Relaxed crystal structures

LaHfSbO6 (P312), relaxed in r2SCAN:
{"group": "P312", "cell": {"a": 5.394, "c": 5.153}, "sites": [["La", "1a", 0, 0, 0], ["Hf", "1d", "1/3", "2/3", 0.5], ["Sb", "1f", "2/3", "1/3", 0.5], ["O", "6l", 0.3744, 0.0127, 0.2848]]}
